Relaxed surfaces of Zn2SiO4 (Pbca)

Miller indices refer to the conventional cell with roughly a = 6.2 Å, b = 11.0 Å, c = 9.8 Å. A slab's termination, or an adsorbate's site, needn't be the most stable one. Unless it was free, the lattice is the bulk crystal's, which may come from another functional.

A (001) slab with F added as an adsorbate (1 F, 32 O, 8 Si and 16 Zn atoms, net moment 1 μB), relaxed in r2SCAN with the first 36 atoms held:
57
Lattice="6.1082 0 0 0 10.9045 0 0 0 23.2572" pbc="T T F"
O 5.661 1.433 5.758
O 3.501 6.886 5.758
O 2.226 1.892 6.092
O 0.828 7.344 6.092
Zn 3.953 1.221 6.374
Zn 5.21 6.673 6.374
Si 0.806 1.387 6.736
Si 2.248 6.839 6.736
Zn 2.376 3.52 7.547
Zn 0.678 8.972 7.547
O 2.164 5.408 7.568
O 0.89 10.86 7.568
O 0.727 2.5 8.004
O 2.327 7.953 8.004
O 3.803 0.154 8.072
O 5.359 5.606 8.072
O 3.95 2.704 8.362
O 5.213 8.156 8.362
Zn 5.553 3.786 8.66
Zn 3.609 9.238 8.66
Si 3.883 1.299 9.243
Si 5.279 6.752 9.243
Zn 0.865 0.695 9.449
Zn 2.189 6.147 9.449
O 5.191 1.064 10.18
O 2.547 1.352 10.16
O 3.971 6.517 10.18
O 0.508 6.804 10.16
O 5.601 4.1 10.598
O 2.137 4.388 10.577
O 3.562 9.553 10.598
O 0.917 9.84 10.577
Zn 3.919 4.757 11.309
Zn 5.243 10.21 11.309
Si 0.829 4.153 11.514
Si 2.225 9.605 11.514
Zn 2.495 1.682 12.101
Zn 0.58 7.088 12.08
O 0.885 2.75 12.391
O 2.144 8.209 12.408
O 5.312 8.34 12.463
O 0.754 5.293 12.689
O 2.268 10.764 12.675
O 3.738 3.019 12.754
O 5.142 0.128 13.183
Zn 5.395 2.013 13.219
O 3.934 5.555 13.193
Zn 3.775 7.452 13.28
Si 3.835 4.131 14.027
Zn 1.943 9.575 14.241
Zn 0.882 4.269 14.412
Si 5.014 10.049 14.502
O 3.727 9.039 14.57
O 5.258 3.612 14.658
O 0.232 9.173 14.732
O 2.593 4.095 15.02
F 4.817 0.189 15.694

A (001) slab with F added as an adsorbate (1 F, 32 O, 8 Si and 16 Zn atoms, net moment 1 μB), relaxed in r2SCAN with the first 36 atoms held:
57
Lattice="6.1082 0 0 0 10.9045 0 0 0 23.2572" pbc="T T F"
O 5.661 1.433 5.758
O 3.501 6.886 5.758
O 2.226 1.892 6.092
O 0.828 7.344 6.092
Zn 3.953 1.221 6.374
Zn 5.21 6.673 6.374
Si 0.806 1.387 6.736
Si 2.248 6.839 6.736
Zn 2.376 3.52 7.547
Zn 0.678 8.972 7.547
O 2.164 5.408 7.568
O 0.89 10.86 7.568
O 0.727 2.5 8.004
O 2.327 7.953 8.004
O 3.803 0.154 8.072
O 5.359 5.606 8.072
O 3.95 2.704 8.362
O 5.213 8.156 8.362
Zn 5.553 3.786 8.66
Zn 3.609 9.238 8.66
Si 3.883 1.299 9.243
Si 5.279 6.752 9.243
Zn 0.865 0.695 9.449
Zn 2.189 6.147 9.449
O 5.191 1.064 10.18
O 2.547 1.352 10.16
O 3.971 6.517 10.18
O 0.508 6.804 10.16
O 5.601 4.1 10.598
O 2.137 4.388 10.577
O 3.562 9.553 10.598
O 0.917 9.84 10.577
Zn 3.919 4.757 11.309
Zn 5.243 10.21 11.309
Si 0.829 4.153 11.514
Si 2.225 9.605 11.514
Zn 2.602 1.702 12.139
Zn 0.44 7.147 12.131
O 2.082 8.177 12.331
O 0.977 2.781 12.398
O 2.33 10.764 12.645
O 0.77 5.322 12.68
O 3.951 2.845 12.878
O 5.193 8.329 12.936
Zn 3.586 7.266 12.973
O 5.253 0.027 13.131
O 4.008 5.442 13.145
Zn 5.765 1.855 13.584
Si 3.984 4.034 14.036
Si 5.173 9.581 14.076
Zn 1.032 4.228 14.373
Zn 2.024 10.338 14.564
F 1.235 1.27 14.703
O 5.403 3.64 14.746
O 3.735 9.523 14.809
O 2.733 4.129 15.02
O 0.381 9.501 14.977

A (001) slab with F added as an adsorbate (1 F, 32 O, 8 Si and 16 Zn atoms, net moment 1 μB), relaxed in HSE06+D4 with the first 36 atoms held:
57
Lattice="6.1082 0 0 0 10.9045 0 0 0 23.2572" pbc="T T F"
O 5.661 1.433 5.758
O 3.501 6.886 5.758
O 2.226 1.892 6.092
O 0.828 7.344 6.092
Zn 3.953 1.221 6.374
Zn 5.21 6.673 6.374
Si 0.806 1.387 6.736
Si 2.248 6.839 6.736
Zn 2.376 3.52 7.547
Zn 0.678 8.972 7.547
O 2.164 5.408 7.568
O 0.89 10.86 7.568
O 0.727 2.5 8.004
O 2.327 7.953 8.004
O 3.803 0.154 8.072
O 5.359 5.606 8.072
O 3.95 2.704 8.362
O 5.213 8.156 8.362
Zn 5.553 3.786 8.66
Zn 3.609 9.238 8.66
Si 3.883 1.299 9.243
Si 5.279 6.752 9.243
Zn 0.865 0.695 9.449
Zn 2.189 6.147 9.449
O 5.191 1.064 10.18
O 2.547 1.352 10.16
O 3.971 6.517 10.18
O 0.508 6.804 10.16
O 5.601 4.1 10.598
O 2.137 4.388 10.577
O 3.562 9.553 10.598
O 0.917 9.84 10.577
Zn 3.919 4.757 11.309
Zn 5.243 10.21 11.309
Si 0.829 4.153 11.514
Si 2.225 9.605 11.514
Zn 2.488 1.683 12.088
Zn 0.625 7.069 12.07
O 0.884 2.749 12.378
O 2.138 8.218 12.414
O 5.263 8.26 12.369
O 3.743 3.007 12.741
O 0.758 5.283 12.692
O 2.285 10.765 12.667
O 5.178 0.106 13.175
Zn 5.395 2 13.186
O 3.925 5.537 13.196
Zn 3.744 7.43 13.301
Si 3.836 4.108 14.017
Zn 1.994 9.635 14.271
Zn 0.88 4.258 14.409
O 3.785 9.03 14.542
Si 5.053 10.071 14.524
O 5.257 3.595 14.642
O 0.292 9.279 14.821
O 2.595 4.062 15.004
F 4.723 0.24 15.659

A (110) slab (64 O, 16 Si and 32 Zn atoms), relaxed in r2SCAN with the first 42 atoms held:
112
Lattice="9.6774 0 0 0 12.4988 0 0 0 25.4539" pbc="T T F"
Zn 1.79 7.934 10.612
O 7.451 6.085 10.65
O 9.497 1.066 11.191
Zn 1.79 1.348 11.212
Zn 5.62 6.393 11.22
Si 3.681 3.98 11.332
O 5.063 0.493 11.385
O 0.224 10.513 11.404
Si 8.52 7.026 11.457
Zn 0.781 4.613 11.569
Zn 6.629 9.658 11.578
O 4.659 9.94 11.599
O 2.612 4.922 12.139
Zn 6.629 3.072 12.177
Zn 8.897 12.069 12.244
O 2.76 8.135 12.299
O 7.598 8.114 12.287
O 7.066 11.421 12.279
O 4.659 3.238 12.407
O 9.453 6.142 12.456
Si 5.996 0.102 12.661
Si 3.681 9.411 12.793
O 0.224 3.372 12.998
O 5.019 6.276 13.047
O 2.079 1.4 13.167
O 6.918 1.378 13.155
Zn 0.781 9.944 13.21
O 2.612 10.591 13.174
O 7.066 4.592 13.315
Zn 3.048 6.441 13.276
Zn 8.897 4.9 13.885
O 5.019 12.072 13.855
Zn 3.048 12.355 13.876
Si 1.157 2.488 13.997
O 9.453 11.499 14.05
Si 5.996 5.533 14.122
O 4.615 9.021 14.069
Zn 4.058 3.121 14.233
Zn 7.887 8.165 14.242
O 0.18 8.447 14.263
Zn 7.887 1.58 14.842
O 2.227 3.429 14.804
O 4.436 12.316 6.178
Zn 4.797 10.671 6.867
O 5.04 9.054 7.514
Si 4.05 0.554 7.558
O 2.513 1.119 7.623
O 0.416 6.159 7.598
O 7.33 7.823 7.821
O 2.671 4.632 8
O 4.839 1.892 8.137
Zn 0.899 0.476 8.285
Zn 8.956 7.345 8.43
Zn 3.114 2.871 8.493
Si 1.385 5.445 8.632
Si 6.092 8.475 8.584
O 9.441 1.914 8.696
O 4.499 11.903 8.677
Zn 4.015 6.02 8.933
O 0.166 11.229 8.853
Zn 7.981 11.018 9.261
O 5.244 7.408 9.529
O 7.475 0.345 9.604
O 2.254 6.478 9.56
O 6.718 9.682 9.592
Zn 5.625 0.956 9.654
O 0.414 4.588 9.697
Zn 8.191 4.529 9.814
O 2.232 9.681 9.835
Si 8.532 1.553 9.954
Si 1.169 10.845 10.123
O 9.476 7.721 10.341
Zn 3.865 11.062 10.272
O 2.123 12.172 10.324
O 7.57 2.842 10.427
O 4.679 4.808 10.352
O 2.802 2.87 10.488
O 6.875 6.643 14.966
O 2.107 6.671 15.027
O 0.201 1.793 15.113
O 4.999 4.706 15.102
O 7.554 9.84 15.13
Zn 5.812 10.95 15.182
Si 8.508 11.167 15.33
Si 1.146 7.96 15.5
Zn 1.487 4.985 15.64
O 7.446 12.331 15.619
O 9.263 4.926 15.757
Zn 4.053 8.558 15.8
O 2.202 9.168 15.85
O 4.434 2.106 15.925
O 7.424 3.035 15.894
O 2.959 12.331 15.862
Zn 1.697 10.995 16.193
Zn 5.662 3.493 16.521
O 9.512 10.783 16.601
Si 8.293 4.069 16.822
O 0.237 7.599 16.758
O 5.178 10.109 16.776
Si 3.586 1.038 16.87
Zn 0.722 2.168 17.024
Zn 6.563 6.643 16.961
Zn 8.778 9.037 17.169
O 4.838 7.622 17.317
O 7.007 4.882 17.454
O 2.347 1.69 17.633
O 7.164 8.395 17.831
O 4.637 0.46 17.94
O 9.262 3.354 17.856
Si 5.627 8.96 17.896
Zn 4.88 11.341 18.587
O 5.241 9.697 19.276

A (110) slab (96 O, 24 Si and 48 Zn atoms), relaxed in r2SCAN with the first 42 atoms held:
168
Lattice="9.6774 0 0 0 12.4988 0 0 0 30.783" pbc="T T F"
O 7.066 4.592 13.315
Zn 3.048 6.441 13.276
Zn 8.897 4.9 13.885
O 5.019 12.072 13.855
Zn 3.048 12.355 13.876
Si 1.157 2.488 13.997
O 9.453 11.499 14.05
Si 5.996 5.533 14.122
O 4.615 9.021 14.069
Zn 4.058 3.121 14.233
Zn 7.887 8.165 14.242
O 0.18 8.447 14.263
Zn 7.887 1.58 14.842
O 2.227 3.429 14.804
O 7.451 9.929 14.944
Zn 5.62 10.576 14.909
O 2.079 6.643 14.964
O 6.918 6.621 14.951
O 0.18 1.745 15.072
O 5.063 4.65 15.121
Si 8.52 11.108 15.325
Si 1.157 7.919 15.458
O 4.615 1.879 15.662
O 9.497 4.783 15.711
O 2.227 9.099 15.839
O 2.76 12.406 15.832
O 7.598 12.384 15.819
Zn 1.79 4.949 15.941
Zn 4.058 8.451 15.874
O 7.451 3.1 15.979
Zn 5.62 3.408 16.55
O 9.497 10.58 16.52
Zn 1.79 10.862 16.541
Si 3.681 0.995 16.661
O 0.224 7.528 16.733
O 5.063 10.006 16.714
Si 8.52 4.041 16.786
Zn 0.781 1.628 16.898
Zn 6.629 6.673 16.907
O 4.659 6.955 16.928
Zn 6.629 0.087 17.507
O 2.612 1.936 17.468
O 4.355 12.268 6.192
Zn 4.724 10.638 6.92
O 5.005 9.014 7.542
Si 3.998 0.544 7.557
O 2.481 1.167 7.62
O 0.458 6.147 7.694
O 7.378 7.912 7.778
O 4.833 1.87 8.109
O 2.758 4.695 8.067
Zn 0.862 0.546 8.283
Zn 8.957 7.348 8.429
Zn 3.154 2.9 8.487
Si 6.114 8.473 8.573
O 9.381 1.955 8.736
Si 1.469 5.491 8.727
O 4.424 11.904 8.696
O 0.133 11.303 8.858
Zn 4.076 6 8.986
Zn 7.971 11.006 9.322
O 5.349 7.347 9.522
O 7.429 0.337 9.63
Zn 5.585 0.938 9.64
O 2.326 6.55 9.642
O 6.692 9.679 9.598
Zn 8.369 4.424 9.826
O 0.578 4.566 9.787
O 2.207 9.816 9.879
Si 8.472 1.55 9.984
Si 1.106 10.952 10.157
O 9.522 7.795 10.332
O 7.516 2.84 10.433
O 4.776 4.723 10.368
Zn 3.825 11.171 10.374
O 2.063 12.268 10.362
O 2.892 2.821 10.483
O 7.625 5.998 10.604
Zn 1.811 8.097 10.585
O 9.414 1.108 11.244
Zn 1.729 1.445 11.232
Zn 5.758 6.292 11.169
O 4.997 0.395 11.371
Si 3.794 3.881 11.351
Si 8.605 7.041 11.432
O 0.107 10.602 11.4
Zn 6.533 9.572 11.568
O 4.603 9.873 11.595
Zn 0.951 4.688 11.668
Zn 6.666 3.024 12.212
O 2.767 4.842 12.196
O 7.6 8.061 12.253
O 7.029 11.346 12.253
Zn 8.816 12.139 12.323
O 4.722 3.115 12.448
O 2.692 8.134 12.378
O 9.519 6.155 12.462
Si 5.965 0.04 12.618
Si 3.643 9.399 12.817
O 0.24 3.391 12.996
O 5.059 6.27 13.001
O 6.959 1.292 13.11
O 2.069 1.402 13.169
Zn 0.748 9.948 13.174
O 2.582 10.607 13.157
O 7.609 5.127 17.614
O 7.095 8.42 17.626
Zn 8.929 9.079 17.609
O 2.718 5.236 17.673
O 4.618 0.259 17.782
O 9.437 3.137 17.787
Si 6.035 9.628 17.966
Si 3.713 6.488 18.165
O 0.159 0.374 18.321
O 4.956 3.413 18.335
O 6.985 10.893 18.405
Zn 0.861 6.888 18.46
O 2.649 7.681 18.53
O 2.078 10.967 18.53
O 6.91 1.687 18.587
Zn 3.011 3.504 18.571
Zn 8.727 1.841 19.115
O 5.074 9.154 19.188
Zn 3.144 9.456 19.215
Si 5.883 2.648 19.432
O 4.68 6.134 19.412
O 9.57 8.425 19.383
Si 1.073 11.986 19.351
O 0.263 5.42 19.539
Zn 3.919 0.236 19.614
Zn 7.948 5.084 19.551
O 2.053 0.53 20.179
Zn 7.867 10.931 20.198
O 2.162 3.688 20.35
O 6.785 3.707 20.3
O 4.902 1.805 20.415
O 7.615 6.759 20.421
Zn 5.853 7.856 20.409
O 0.156 11.232 20.451
Si 8.571 8.075 20.626
Si 1.206 4.978 20.799
O 7.471 9.211 20.904
O 9.1 1.963 20.996
Zn 1.309 2.105 20.957
Zn 4.093 5.59 21.143
O 7.352 12.477 21.141
O 2.249 6.191 21.153
O 2.986 9.348 21.185
O 4.328 11.68 21.261
Zn 1.707 8.022 21.461
Zn 5.602 0.529 21.797
O 9.544 7.725 21.925
O 0.297 4.574 22.047
Si 8.208 1.037 22.056
O 5.254 7.123 22.087
Si 3.564 10.554 22.21
Zn 6.523 3.629 22.296
Zn 0.72 11.679 22.354
Zn 8.816 5.982 22.5
O 6.92 1.833 22.716
O 4.845 4.659 22.674
O 2.299 11.115 23.005
O 9.22 0.381 23.089
O 7.197 5.362 23.163
Si 5.68 5.984 23.226
O 4.673 10.014 23.241
Zn 4.954 8.39 23.863
O 5.322 6.759 24.591

A (021) slab (96 O, 24 Si and 48 Zn atoms), relaxed in r2SCAN:
168
Lattice="6.1082 0 0 0 22.2153 0 0 0 28.1547" pbc="T T F"
O 3.473 0.547 8.001
O 0.795 0.752 7.961
Zn 5.043 1.658 8
O 2.509 2.92 8.03
O 1.117 8.664 7.976
Zn 5.729 9.77 7.951
O 5.689 11.654 8.001
O 2.259 11.86 7.961
Zn 4.119 12.766 8
O 0.545 14.028 8.03
O 1.938 19.771 7.976
Zn 3.433 20.877 7.951
O 5.62 6.599 8.074
O 3.543 17.706 8.074
Zn 2.414 10.017 8.18
Zn 0.64 21.124 8.18
O 5.646 3.35 8.291
O 3.516 14.457 8.291
O 2.182 6.201 8.363
O 0.872 17.308 8.363
O 4.074 9.137 8.501
O 5.088 20.245 8.501
Si 2.172 1.479 8.557
Si 0.882 12.587 8.557
Si 0.884 7.12 8.654
Si 2.17 18.228 8.654
Zn 4.029 6.339 8.993
Zn 5.133 17.447 8.993
Zn 2.036 4.372 9.11
Zn 1.018 15.479 9.11
Si 5.298 3.714 9.818
Si 3.864 14.822 9.818
O 3.951 4.605 10.02
O 5.211 15.713 10.02
O 2.092 1.405 10.217
Si 3.989 9.144 10.162
O 0.962 12.513 10.217
Si 5.174 20.252 10.162
O 0.795 7.394 10.289
O 2.259 18.501 10.289
O 0.518 4.48 10.417
O 2.635 10.082 10.377
O 2.536 15.588 10.417
O 0.419 21.189 10.377
O 5.109 2.225 10.606
O 3.784 7.61 10.578
O 4.054 13.332 10.606
O 5.378 18.717 10.578
O 5.28 9.902 10.768
O 3.882 21.009 10.768
Zn 1 9.156 10.947
Zn 2.054 20.263 10.947
Zn 0.391 0.955 11.087
Zn 2.663 12.062 11.087
Zn 3.411 2.01 11.568
Zn 0.453 5.996 11.617
Zn 5.751 13.117 11.568
Zn 2.601 17.104 11.617
Zn 3.479 7.07 12.393
Zn 5.683 18.177 12.393
O 3.543 3.559 12.829
O 2.047 5.817 12.833
Zn 5.213 9.981 12.837
O 5.62 14.666 12.829
O 1.007 16.925 12.833
Zn 3.95 21.089 12.837
O 0.534 0.348 12.929
O 0.95 9.269 12.906
O 2.521 11.455 12.929
O 2.104 20.376 12.906
O 5.21 6.363 13.018
O 3.952 17.471 13.018
O 3.597 0.759 13.089
O 3.561 9.003 13.053
O 5.566 11.866 13.089
O 5.601 20.111 13.053
O 0.936 3.367 13.229
O 2.118 14.474 13.229
Si 2.247 4.301 13.474
Si 2.308 9.94 13.511
Si 0.808 15.409 13.474
Si 0.746 21.047 13.511
Zn 5.19 3.7 13.811
Zn 3.973 14.808 13.811
Zn 0.919 1.652 14.344
Zn 2.136 12.76 14.344
Si 5.362 6.521 14.644
Si 3.8 17.628 14.644
Si 3.862 1.051 14.681
Si 5.301 12.159 14.681
O 5.172 1.986 14.925
O 3.99 13.093 14.925
O 2.511 4.594 15.065
O 0.507 7.457 15.102
O 2.156 10.097 15.137
O 0.543 15.702 15.065
O 2.547 18.565 15.102
O 0.898 21.204 15.137
O 5.575 5.005 15.225
O 4.004 7.192 15.249
O 3.588 16.112 15.225
O 5.159 18.299 15.249
O 2.565 1.794 15.326
Zn 2.158 6.479 15.318
O 5.101 10.643 15.322
O 0.489 12.901 15.326
Zn 0.896 17.587 15.318
O 4.061 21.75 15.322
Zn 0.425 9.391 15.762
Zn 2.629 20.498 15.762
Zn 3.507 10.464 16.537
Zn 5.655 21.572 16.537
Zn 2.697 3.343 16.587
Zn 0.357 14.45 16.587
Zn 5.717 4.398 17.068
Zn 3.445 15.505 17.068
Zn 4.054 7.304 17.207
Zn 5.109 18.412 17.207
O 2.226 6.558 17.386
O 0.828 17.666 17.386
O 1 3.128 17.549
O 2.055 14.235 17.549
O 0.73 8.85 17.576
O 2.324 19.958 17.576
O 5.59 0.872 17.738
O 3.572 11.98 17.738
O 5.689 6.378 17.778
O 3.473 17.486 17.778
O 4.016 3.947 17.938
O 3.849 9.067 17.865
O 5.146 15.055 17.938
O 5.313 20.174 17.865
Si 0.934 7.316 17.992
Si 2.12 18.423 17.992
O 2.157 0.747 18.135
O 0.897 11.855 18.135
Si 0.81 1.638 18.336
Si 2.244 12.746 18.336
Zn 4.072 0.981 19.044
Zn 5.091 12.088 19.044
Zn 0.975 10.121 19.162
Zn 2.079 21.229 19.162
Si 3.938 9.34 19.501
Si 5.225 20.448 19.501
Si 3.936 3.873 19.598
Si 5.227 14.981 19.598
O 1.02 7.323 19.654
O 2.034 18.431 19.654
O 5.236 10.259 19.791
O 3.926 21.367 19.791
O 0.462 2.003 19.863
O 2.592 13.111 19.863
Zn 5.468 6.444 19.974
Zn 3.694 17.551 19.974
O 3.599 2.433 20.125
O 2.566 9.862 20.081
O 5.563 13.54 20.125
O 0.488 20.969 20.081
Zn 1.065 3.694 20.154
O 5.314 4.601 20.194
O 2.635 4.806 20.154
Zn 2.675 6.691 20.203
O 4.171 7.796 20.179
Zn 1.989 14.802 20.154
O 3.849 15.708 20.194
O 0.419 15.913 20.154
Zn 0.379 17.798 20.203
O 4.992 18.904 20.179

A (100) slab (64 O, 16 Si and 32 Zn atoms), relaxed in r2SCAN:
112
Lattice="9.6774 0 0 0 10.9045 0 0 0 27.3843" pbc="T T F"
O 9.675 2.351 7.285
O 4.836 3.101 7.285
O 7.533 0.499 7.955
Zn 5.895 1.739 8.024
Zn 1.056 3.713 8.024
O 2.695 4.953 7.955
Si 8.569 1.791 8.292
Si 3.731 3.662 8.292
O 2.609 2.516 8.488
O 7.448 2.937 8.488
O 4.788 7.247 8.745
O 9.627 9.11 8.745
Zn 3.028 6.641 8.81
Zn 7.866 9.716 8.81
O 7.09 5.952 9.533
O 2.251 10.405 9.533
Zn 1.654 1.356 9.572
Zn 6.493 4.096 9.572
O 9.389 1.336 9.661
O 4.551 4.116 9.661
O 5.19 1.043 9.892
O 0.351 4.409 9.892
Si 5.924 7.109 9.853
Si 1.085 9.248 9.853
O 1.937 7.827 9.964
O 6.776 8.53 9.964
Zn 8.87 5.936 10.13
Zn 4.031 10.421 10.13
O 1.964 2.609 11.188
O 6.803 2.843 11.188
Zn 8.963 0.535 11.307
Si 6.012 1.419 11.273
Si 1.173 4.033 11.273
Zn 4.124 4.917 11.307
O 5.221 6.645 11.285
O 0.382 9.712 11.285
O 7.08 0.202 11.56
O 2.241 5.251 11.56
O 9.488 6.885 11.671
O 4.65 9.472 11.671
Zn 1.785 7.149 11.802
Zn 6.623 9.208 11.802
O 4.986 1.458 12.551
Zn 3.032 1.78 12.552
Zn 7.87 3.672 12.552
O 0.147 3.995 12.551
O 7.455 5.565 12.773
O 2.616 10.792 12.773
Si 8.529 6.777 12.982
Si 3.691 9.58 12.982
O 9.487 1.036 13.121
O 4.649 4.416 13.121
O 7.607 8.145 13.138
O 2.769 8.212 13.138
Zn 5.666 6.22 13.156
Zn 0.827 10.137 13.156
Zn 5.666 0.767 14.228
O 7.607 2.692 14.246
O 2.769 2.76 14.246
Zn 0.827 4.685 14.228
O 9.487 6.488 14.263
O 4.649 9.869 14.263
Si 8.529 1.324 14.403
Si 3.691 4.128 14.403
O 7.455 0.113 14.611
O 2.616 5.339 14.611
O 4.986 6.91 14.833
Zn 3.032 7.232 14.833
Zn 7.87 9.125 14.833
O 0.147 9.447 14.833
Zn 1.785 1.697 15.582
Zn 6.623 3.755 15.582
O 9.488 1.433 15.713
O 4.65 4.02 15.713
O 7.08 5.654 15.824
O 2.241 10.703 15.824
O 5.221 1.192 16.099
O 0.382 4.26 16.099
Zn 8.963 5.987 16.077
Si 6.012 6.871 16.111
Si 1.173 9.485 16.111
Zn 4.124 10.369 16.077
O 1.964 8.061 16.196
O 6.803 8.296 16.196
Zn 8.87 0.484 17.254
Zn 4.031 4.969 17.254
O 1.937 2.375 17.421
O 6.776 3.078 17.421
Si 5.924 1.657 17.531
Si 1.085 3.796 17.531
O 5.19 6.495 17.492
O 0.351 9.862 17.492
O 9.389 6.788 17.724
O 4.551 9.569 17.724
Zn 1.654 6.809 17.812
Zn 6.493 9.548 17.812
O 7.09 0.5 17.852
O 2.251 4.953 17.852
Zn 3.028 1.188 18.575
O 4.788 1.795 18.639
O 9.627 3.657 18.639
Zn 7.866 4.264 18.575
O 2.609 7.968 18.896
O 7.448 8.389 18.896
Si 8.569 7.243 19.092
Si 3.731 9.114 19.092
O 7.533 5.952 19.43
Zn 5.895 7.192 19.36
Zn 1.056 9.165 19.36
O 2.695 10.405 19.43
O 9.675 7.803 20.099
O 4.836 8.553 20.099

A (110) slab (64 O, 16 Si and 32 Zn atoms), relaxed in r2SCAN with the first 52 atoms held:
112
Lattice="9.6774 0 0 0 12.4988 0 0 0 26.8544" pbc="T T F"
O 9.497 7.768 11.083
O 2.76 2.892 11.203
O 7.598 2.871 11.191
Zn 4.058 11.436 11.245
O 2.227 12.084 11.21
Zn 1.79 7.934 11.312
O 7.451 6.085 11.35
O 9.497 1.066 11.891
Zn 1.79 1.348 11.912
Zn 5.62 6.393 11.921
Si 3.681 3.98 12.033
O 5.063 0.493 12.085
O 0.224 10.513 12.105
Si 8.52 7.026 12.157
Zn 0.781 4.613 12.269
Zn 6.629 9.658 12.278
O 4.659 9.94 12.299
O 2.612 4.922 12.84
Zn 6.629 3.072 12.878
Zn 8.897 12.069 12.945
O 2.76 8.135 12.999
O 7.598 8.114 12.987
O 7.066 11.421 12.98
O 4.659 3.238 13.107
O 9.453 6.142 13.157
Si 5.996 0.102 13.361
Si 3.681 9.411 13.494
O 0.224 3.372 13.698
O 5.019 6.276 13.747
O 2.079 1.4 13.867
O 6.918 1.378 13.855
Zn 0.781 9.944 13.91
O 2.612 10.591 13.875
O 7.066 4.592 14.015
Zn 3.048 6.441 13.977
Zn 8.897 4.9 14.585
O 5.019 12.072 14.555
Zn 3.048 12.355 14.577
Si 1.157 2.488 14.697
O 9.453 11.499 14.75
Si 5.996 5.533 14.822
O 4.615 9.021 14.769
Zn 4.058 3.121 14.934
Zn 7.887 8.165 14.942
O 0.18 8.447 14.964
Zn 7.887 1.58 15.542
O 2.227 3.429 15.504
O 7.451 9.929 15.644
Zn 5.62 10.576 15.609
O 2.079 6.643 15.664
O 6.918 6.621 15.652
O 0.18 1.745 15.772
O 4.358 12.32 6.935
Zn 4.743 10.689 7.654
O 5.076 9.059 8.214
Si 4.033 0.585 8.31
O 0.448 6.221 8.32
O 2.496 1.152 8.414
O 7.361 7.838 8.554
O 2.676 4.665 8.681
O 4.827 1.949 8.84
Zn 0.839 0.53 8.947
Zn 3.102 2.92 9.211
Zn 9.002 7.412 9.166
Si 1.398 5.468 9.343
Si 6.115 8.495 9.299
O 9.398 1.968 9.395
O 4.533 11.973 9.438
Zn 4.028 6.046 9.638
O 0.215 11.326 9.614
Zn 8.04 11.026 10.019
O 5.264 7.42 10.24
O 7.48 0.368 10.335
Zn 5.681 1.044 10.322
O 2.276 6.443 10.318
O 6.746 9.708 10.303
O 0.417 4.596 10.388
Zn 8.201 4.546 10.503
O 2.166 9.608 10.458
Si 8.534 1.58 10.677
Si 1.233 10.819 10.851
O 4.683 4.795 11.046
O 4.994 4.718 15.809
Si 8.444 11.193 16.003
Si 1.143 7.933 16.178
Zn 1.477 4.968 16.351
O 7.511 12.405 16.397
O 7.402 3.07 16.537
O 9.26 4.917 16.467
Zn 3.997 8.469 16.532
O 2.198 9.146 16.52
O 4.414 2.093 16.614
O 2.931 12.304 16.552
Zn 1.637 10.986 16.836
Zn 5.65 3.467 17.217
O 9.462 10.687 17.24
O 5.145 10.039 17.416
Si 8.279 4.046 17.512
O 0.28 7.545 17.459
Si 3.562 1.019 17.555
Zn 6.576 6.593 17.643
Zn 0.676 2.101 17.689
Zn 8.839 8.984 17.908
O 4.85 7.564 18.015
O 7.002 4.848 18.174
O 2.316 1.676 18.301
O 7.181 8.361 18.44
O 9.229 3.293 18.534
Si 5.645 8.928 18.544
O 4.602 0.455 18.641
Zn 4.934 11.324 19.2
O 5.319 9.692 19.92
